KMg4P3 (R-3m)

This crystal was built from KMg4Sb3 (R-3m; itself a constructed crystal) by replacing Sb by P.

How was it computed?
The geometry is from HSE06 (our DFT code, 420 eV cutoff) under symmetry constraints. Values from r2SCAN (our DFT code), the machine-learned potential PET-MAD-S 1.6 and r2SCAN+D3(BJ) (our DFT code) follow a separate relaxation.

Computing times, on virtual CPUs of a shared AMD EPYC server
Method | k-points | One run
HSE06 (our DFT code) | 7×7×7 | 31 s on 6 CPUs
r2SCAN (our DFT code) | 7×7×7 | 33 s on 1 CPU
r2SCAN+D3(BJ) (our DFT code) | 7×7×7 | 21 s on 1 CPU
mTASK (VASP) | 7×7×7 | not given
DD-r2SCANH (our DFT code) | 4×4×4 | 39 s on 2 CPUs
PET-MAD-S 1.6 | n/a | under 1 s on 1 CPU
One run is the wall time to compute the 8-atom cell from scratch, at fixed geometry with those k-points, plus any analysis of its bands, orbitals and charges, which differs between methods. One run of DD-r2SCANH (our DFT code) leaves out the run for its permittivity.

The formation energy's elemental references include orthorhombic P.

What does the calculation predict?
Band gap (eV): HSE06 gives 1.93, r2SCAN gives 1.61, r2SCAN+D3(BJ) gives 1.57
Formation energy (eV/atom): HSE06 gives −0.739, r2SCAN gives −0.792, PET-MAD-S 1.6 gives −0.805, r2SCAN+D3(BJ) gives −0.797
Volume per atom (Å³): HSE06 gives 23.28, r2SCAN gives 23.25, PET-MAD-S 1.6 gives 23.23, r2SCAN+D3(BJ) gives 22.73
Mean static permittivity: r2SCAN+D3(BJ) gives 11.2
Bulk modulus (GPa): PET-MAD-S 1.6 gives 39
Harmonic-mean electron mass (m_e): r2SCAN gives 0.372, r2SCAN+D3(BJ) gives 0.371
Harmonic-mean hole mass (m_e): r2SCAN gives 0.48, r2SCAN+D3(BJ) gives 0.48

In HSE06 the gap is indirect. mTASK in the program VASP disagrees on the band gap, giving 2.48 eV.

What is known of its stability?
At 0 K, HSE06 finds no imaginary vibration at the zone centre.

Where are the atoms?
Trigonal, R-3m (No. 166, hexagonal axes), with a = 4.277 Å, c = 35.262 Å
Mg 6c (0, 0, 0.1971), 6c (0, 0, 0.4126)
K 3a (0, 0, 0)
P 3b (0, 0, 1/2), 6c (0, 0, 0.2672)